Relaxed structures: Fdd2 PtF4(100) on R-3m LiCoO2(0001)

1 cell of PtF4(100) on 4 of LiCoO2(0001), with [01-1] along [1-210]; the film is strained by +1.3% and +1.2% in the plane and −0.2% along its normal. The learned potential PET-MAD placed the film on the substrate, for up to three pairs of terminations. DFT then relaxed up to 6 Å on each side of the interface, with the rest of the substrate held and the rest of the film rigid, and the same atoms of each slab alone.

The interface (16 Co, 32 F, 16 Li, 32 O and 8 Pt atoms), relaxed in r2SCAN+rVV10:
104
Lattice="-5.6061 0 0 2.8031 -4.855 0 0 0 51.2" pbc="T T F"
Li -1.445 -4.071 6.766
Li -2.846 -1.644 6.766
O -1.419 -2.439 7.647
O -2.821 -0.012 7.647
O -2.791 -4.849 7.708
O -4.192 -2.421 7.708
Co -2.811 -3.242 8.712
Co 0.009 -3.233 8.664
Co -4.212 -0.814 8.712
Co -1.393 -0.806 8.664
O 1.386 -4.055 9.696
O -1.387 -4.038 9.711
O -2.788 -1.611 9.711
O -0.015 -1.627 9.696
Li -2.799 -4.854 11.01
Li -4.2 -2.426 11.01
Li -1.399 -2.43 11.002
Li -2.801 -0.002 11.002
O -2.803 -3.237 12.314
O 0 -3.237 12.314
O -4.205 -0.809 12.314
O -1.401 -0.809 12.314
Co -1.401 -4.046 13.335
Co 1.401 -4.046 13.335
Co -2.803 -1.618 13.335
Co 0 -1.618 13.335
O -1.401 -2.428 14.356
O 1.402 -2.428 14.356
O -2.803 0 14.356
O 0 0 14.356
Li -2.803 -3.237 15.645
Li 0 -3.237 15.645
Li -4.205 -0.809 15.645
Li -1.401 -0.809 15.645
O -1.401 -4.046 16.934
O 1.401 -4.046 16.934
O -2.803 -1.618 16.934
O 0 -1.618 16.934
Co -1.401 -2.428 17.955
Co 1.402 -2.428 17.955
Co -2.803 0 17.955
Co 0 0 17.955
O -2.803 -3.237 18.976
O 0 -3.237 18.976
O -4.205 -0.809 18.976
O -1.401 -0.809 18.976
Li -1.39 -4.054 20.285
Li 1.409 -4.051 20.285
Li -2.795 -1.626 20.287
Li 0.011 -1.627 20.282
O -4.18 -2.435 21.573
O -1.385 -2.445 21.562
O -5.577 -0.012 21.573
O -2.797 -0.019 21.563
Co -2.782 -3.254 22.614
Co 0.018 -3.251 22.599
Co -4.192 -0.824 22.605
Co -1.379 -0.821 22.591
O 1.413 -4.064 23.466
O -1.359 -4.059 23.595
O -2.773 -1.622 23.563
O 0.005 -1.643 23.563
Li -1.407 -2.317 24.935
Li -3.463 -0.62 25.141
F -3.002 -3.065 25.794
F -1.691 -0.669 25.956
F -4.58 -0.547 26.578
Pt 2.253 -4.406 27.127
F 0.645 -3.339 27.666
F -2.223 -3.209 28.238
F -0.952 -0.871 28.54
Pt -0.538 -2.718 29.293
F -0.374 -4.41 30.089
F 1.008 -1.981 30.422
F 2.322 -4.332 30.603
F -1.895 -1.989 30.651
Pt -3.292 -2.826 31.72
F -0.646 -1.175 32.829
F -3.296 -1.114 32.834
F -2.043 -3.603 32.893
F 0.916 -3.549 32.899
Pt -1.894 -0.406 34.015
F -0.544 -4.406 35.145
F 2.254 -4.407 35.206
F -2.051 -1.869 35.191
F 0.76 -1.873 35.174
Pt -4.694 -0.398 36.329
F 0.756 -3.603 37.438
F -1.895 -3.541 37.443
F -3.444 -1.175 37.502
F -0.485 -1.121 37.508
Pt -0.493 -2.833 38.624
F 0.998 -2.056 39.642
F -0.477 -4.351 39.704
F -1.798 -2.047 40.059
F 2.39 -4.43 40.356
Pt -3.404 -2.709 41.08
F -3.872 -0.82 41.653
F 0.471 -2.99 41.955
F -2.31 -3.227 42.65
Pt -0.662 -4.275 43.048
F -1.823 -0.365 43.41
F -4.636 -0.415 44.064
F -0.432 -3.014 44.377

The strained slab of Fdd2 PtF4(100) alone (32 F and 8 Pt atoms), relaxed in r2SCAN+rVV10:
40
Lattice="-5.6061 0 0 2.8031 -4.855 0 0 0 32" pbc="T T F"
F -3.167 -3.148 6.761
F -1.699 -0.645 7.187
F -4.594 -0.486 7.581
Pt 2.293 -4.417 8.121
F 0.619 -3.261 8.676
F -2.189 -3.074 9.192
F -0.703 -0.888 9.639
Pt -0.528 -2.788 10.185
F -0.443 -4.558 10.857
F 1.026 -2.133 11.295
F 2.341 -4.424 11.554
F -1.787 -2.096 11.577
Pt -3.24 -2.904 12.63
F -0.593 -1.253 13.739
F -3.244 -1.192 13.744
F -1.99 -3.681 13.803
F 0.969 -3.627 13.809
Pt -1.842 -0.484 14.925
F -0.491 -4.484 16.055
F 2.307 -4.485 16.116
F 0.813 -1.951 16.084
F -1.998 -1.948 16.101
Pt -4.641 -0.477 17.239
F 0.808 -3.681 18.348
F -1.842 -3.62 18.353
F -3.392 -1.254 18.412
F -0.432 -1.2 18.418
Pt -0.44 -2.911 19.534
F -0.425 -4.429 20.614
F 1.05 -2.134 20.552
F -1.745 -2.125 20.969
F 2.443 -4.508 21.267
Pt -3.351 -2.787 21.99
F -3.82 -0.898 22.563
F 0.524 -3.069 22.865
F -2.257 -3.305 23.56
Pt -0.61 -4.354 23.958
F -1.77 -0.444 24.32
F -4.583 -0.493 24.974
F -0.379 -3.093 25.287
